Relaxed crystal structures

KNiP3O9 (R3), relaxed in r2SCAN+U:
{"group": "R3", "cell": {"a": 10.108, "c": 6.968}, "sites": [["K", "3a", 0, 0, 0], ["Ni", "3a", 0, 0, 0.4921], ["P", "9b", 0.1051, 0.7614, 0.3592], ["O", "9b", 0.0539, 0.7016, 0.5742], ["O", "9b", 0.0778, 0.8899, 0.316], ["O", "9b", 0.1881, 0.0732, 0.6671]]}
